Relaxed structures: P63mc PbI2(0001) [4H polytype] on P42/mnm TiO2(101)

4 cells of PbI2(0001) on 3 of TiO2(101), with [11-20] along [010]; the film is strained by +3.4% and +0.4% in the plane and −2.2% along its normal. The learned potential PET-MAD placed the film on the substrate, for up to three pairs of terminations. DFT then relaxed up to 6 Å on each side of the interface, with the rest of the substrate held and the rest of the film rigid, and the same atoms of each slab alone.

The interface (32 I, 96 O, 16 Pb and 48 Ti atoms), relaxed in r2SCAN+rVV10:
192
Lattice="4.5875 0 0 0 16.3744 0 0 0 60.48" pbc="T T F"
O 0.961 1.795 7.153
O 1.33 4.523 7.154
O 0.961 7.253 7.153
O 1.33 9.981 7.154
O 0.961 12.711 7.153
O 1.33 15.439 7.154
Ti 0.228 0.342 7.958
Ti 2.066 3.07 7.958
Ti 0.228 5.8 7.958
Ti 2.066 8.528 7.958
Ti 0.228 11.258 7.958
Ti 2.066 13.986 7.958
O 3.197 1.435 8.597
O 3.683 4.165 8.599
O 3.197 6.893 8.597
O 3.683 9.623 8.599
O 3.197 12.351 8.597
O 3.683 15.081 8.599
O 0.923 0.213 9.63
O 1.37 2.943 9.631
O 0.923 5.671 9.63
O 1.37 8.401 9.631
O 0.923 11.13 9.63
O 1.37 13.859 9.631
Ti 2.401 1.361 10.31
Ti 4.48 4.089 10.308
Ti 2.401 6.819 10.31
Ti 4.48 9.547 10.308
Ti 2.401 12.277 10.31
Ti 4.48 15.005 10.308
O 3.674 2.569 11.099
O 3.206 5.298 11.099
O 3.674 8.027 11.099
O 3.206 10.756 11.099
O 3.674 13.485 11.099
O 3.206 16.214 11.099
O 1.404 1.347 12.068
O 0.891 4.076 12.07
O 1.404 6.805 12.068
O 0.891 9.534 12.07
O 1.404 12.264 12.068
O 0.891 14.992 12.07
Ti 0 2.554 12.836
Ti 2.294 5.283 12.836
Ti 0 8.012 12.836
Ti 2.294 10.741 12.836
Ti 0 13.47 12.836
Ti 2.294 16.199 12.836
O 3.689 0.998 13.592
O 3.192 3.727 13.592
O 3.689 6.456 13.592
O 3.192 9.185 13.592
O 3.689 11.914 13.592
O 3.192 14.643 13.592
O 0.898 2.507 14.565
O 1.396 5.237 14.565
O 0.898 7.966 14.565
O 1.396 10.695 14.565
O 0.898 13.424 14.565
O 1.396 16.153 14.565
Ti 0 0.952 15.322
Ti 2.294 3.681 15.322
Ti 0 6.41 15.322
Ti 2.294 9.139 15.322
Ti 0 11.868 15.322
Ti 2.294 14.597 15.322
O 3.192 2.125 16.078
O 3.689 4.854 16.078
O 3.192 7.583 16.078
O 3.689 10.312 16.078
O 3.192 13.041 16.078
O 3.689 15.77 16.078
O 0.898 0.905 17.051
O 1.396 3.634 17.051
O 0.898 6.363 17.051
O 1.396 9.092 17.051
O 0.898 11.821 17.051
O 1.396 14.55 17.051
Ti 2.294 2.078 17.807
Ti 0 4.807 17.807
Ti 2.294 7.536 17.807
Ti 0 10.265 17.807
Ti 2.294 12.995 17.807
Ti 0 15.724 17.807
O 3.192 0.522 18.564
O 3.689 3.251 18.564
O 3.192 5.98 18.564
O 3.689 8.71 18.564
O 3.192 11.439 18.564
O 3.689 14.168 18.564
O 1.396 2.032 19.537
O 0.898 4.761 19.537
O 1.396 7.49 19.537
O 0.898 10.219 19.537
O 1.396 12.948 19.537
O 0.898 15.677 19.537
Ti 2.294 0.476 20.293
Ti 0 3.205 20.293
Ti 2.294 5.934 20.293
Ti 0 8.663 20.293
Ti 2.294 11.392 20.293
Ti 0 14.121 20.293
O 3.7 1.669 21.061
O 3.184 4.399 21.064
O 3.698 7.126 21.06
O 3.181 9.856 21.062
O 3.697 12.587 21.064
O 3.183 15.314 21.06
O 1.39 0.451 22.027
O 0.909 3.182 22.026
O 1.386 5.91 22.026
O 0.904 8.638 22.027
O 1.385 11.369 22.026
O 0.908 14.097 22.027
Ti 0.096 1.659 22.807
Ti 2.205 4.394 22.817
Ti 0.087 7.111 22.816
Ti 2.197 9.846 22.807
Ti 0.088 12.582 22.817
Ti 2.207 15.298 22.816
O 3.68 0.059 23.491
O 3.205 2.79 23.494
O 3.677 5.519 23.511
O 3.202 8.246 23.491
O 3.676 10.978 23.495
O 3.204 13.706 23.511
O 0.9 1.603 24.523
O 1.391 4.328 24.524
O 0.905 7.063 24.519
O 1.393 9.79 24.523
O 0.903 12.516 24.524
O 1.389 15.251 24.52
Ti 2.497 2.651 25.166
Ti 4.383 5.384 25.2
Ti 2.5 8.106 25.17
Ti 4.384 10.838 25.167
Ti 2.499 13.571 25.201
Ti 4.382 16.294 25.17
O 3.263 1.214 25.947
O 3.617 9.402 25.947
O 3.606 3.952 25.966
O 3.274 6.684 25.967
O 3.275 12.139 25.966
O 3.61 14.871 25.967
I 1.129 6.295 28.741
I 1.202 14.48 28.738
I 3.474 2.362 28.987
I 3.458 10.548 28.989
Pb 3.457 7.744 30.576
Pb 3.467 15.932 30.572
Pb 1.173 3.7 30.79
Pb 1.166 11.887 30.79
I 1.191 0.897 32.453
I 1.144 9.086 32.456
I 3.465 5.161 32.559
I 3.464 13.351 32.558
I 3.463 2.415 35.786
I 1.17 6.509 35.786
I 3.463 10.602 35.786
I 1.17 14.696 35.786
Pb 1.167 1.025 37.614
Pb 3.46 5.118 37.614
Pb 1.167 9.212 37.614
Pb 3.46 13.306 37.614
I 1.169 3.733 39.444
I 3.462 7.827 39.444
I 1.169 11.92 39.444
I 3.462 16.014 39.444
I 3.462 2.348 42.686
I 1.169 6.442 42.686
I 3.462 10.535 42.686
I 1.169 14.629 42.686
Pb 1.171 3.739 44.518
Pb 3.465 7.833 44.518
Pb 1.171 11.927 44.518
Pb 3.465 16.02 44.518
I 1.169 1.033 46.349
I 3.463 5.127 46.349
I 1.169 9.22 46.349
I 3.463 13.314 46.349
I 3.468 2.474 49.645
I 1.175 6.567 49.645
I 3.468 10.661 49.645
I 1.175 14.755 49.645
Pb 1.173 1.081 51.479
Pb 3.466 5.175 51.479
Pb 1.173 9.269 51.479
Pb 3.466 13.362 51.479
I 1.173 3.779 53.312
I 3.466 7.872 53.312
I 1.173 11.966 53.312
I 3.466 16.059 53.312

The strained slab of P63mc PbI2(0001) [4H polytype] alone (32 I and 16 Pb atoms), relaxed in r2SCAN+rVV10:
48
Lattice="4.5875 0 0 0 16.3744 0 0 0 38.4" pbc="T T F"
I 3.465 2.291 6.959
I 1.17 6.385 6.957
I 3.466 10.48 6.961
I 1.172 14.571 6.957
Pb 1.171 3.687 8.795
Pb 3.463 7.779 8.794
Pb 1.171 11.875 8.795
Pb 3.464 15.967 8.793
I 1.17 0.986 10.622
I 3.465 5.079 10.624
I 1.169 9.175 10.623
I 3.465 13.267 10.624
I 3.469 2.423 13.917
I 1.175 6.516 13.917
I 3.469 10.61 13.917
I 1.175 14.704 13.917
Pb 1.171 1.032 15.746
Pb 3.465 5.126 15.746
Pb 1.171 9.22 15.746
Pb 3.465 13.313 15.746
I 1.174 3.741 17.575
I 3.467 7.834 17.575
I 1.174 11.928 17.575
I 3.467 16.021 17.575
I 3.467 2.356 20.818
I 1.174 6.449 20.818
I 3.467 10.543 20.818
I 1.174 14.636 20.818
Pb 1.176 3.747 22.65
Pb 3.469 7.84 22.65
Pb 1.176 11.934 22.65
Pb 3.469 16.028 22.65
I 1.174 1.041 24.48
I 3.468 5.134 24.48
I 1.174 9.228 24.48
I 3.468 13.321 24.48
I 3.473 2.481 27.777
I 1.179 6.575 27.777
I 3.473 10.668 27.777
I 1.179 14.762 27.777
Pb 1.177 1.089 29.61
Pb 3.471 5.183 29.61
Pb 1.177 9.276 29.61
Pb 3.471 13.37 29.61
I 1.177 3.786 31.444
I 3.471 7.88 31.444
I 1.177 11.973 31.444
I 3.471 16.067 31.444
